Relaxed structures from a DFT study of the aqueous cleavage of the Si-C bond of SiF3-CH3 (a cluster model of a low-k organosilicate) by acid hydrolysis with H3O⁺; no further explicit waters

They can include metastable forms and fragments. Learned potentials proposed many of the starting structures.

The reactants' complex (1 C, 3 F, 6 H, 1 O and 1 Si atoms, charge +1, singlet), relaxed in B3LYP-D4 in a continuum of water:
12
pbc="F F F"
F -0.06 0.584 0.215
Si 0.633 -0.852 -0.048
F 0.254 -1.207 -1.556
F 2.198 -0.543 -0.054
C 0.122 -2.096 1.165
O -0.666 2.981 -0.875
H 0.612 -3.058 0.945
H -0.97 -2.233 1.125
H 0.407 -1.773 2.178
H -0.445 2.094 -0.488
H -0.455 2.967 -1.833
H -1.63 3.136 -0.776

The products' complex (1 C, 3 F, 6 H, 1 O and 1 Si atoms, charge +1, singlet), relaxed in B3LYP-D4 in a continuum of water:
12
pbc="F F F"
F -1.111 0.635 -0.898
Si 0.4 0.788 -0.552
F 1.249 -0.445 -0.984
F 0.681 1.179 0.929
C -0.842 -1.867 1.329
O 0.886 2.117 -1.493
H -1.237 -2.701 1.927
H -0.919 -2.123 0.262
H -1.431 -0.963 1.541
H 0.212 -1.701 1.599
H 0.36 2.494 -2.239
H 1.751 2.588 -1.422

The reactants' complex (1 C, 3 F, 6 H, 1 O and 1 Si atoms, charge +1, singlet), relaxed in B3LYP-D4 in a continuum of water:
12
pbc="F F F"
F -0.09 0.584 0.236
Si 0.601 -0.851 -0.043
F 0.187 -1.208 -1.541
F 2.164 -0.537 -0.087
C 0.121 -2.095 1.182
O -0.705 2.982 -0.847
H 0.606 -3.057 0.95
H -0.972 -2.233 1.17
H 0.431 -1.772 2.189
H -0.476 2.094 -0.465
H -0.203 3.102 -1.682
H -1.663 2.993 -1.061
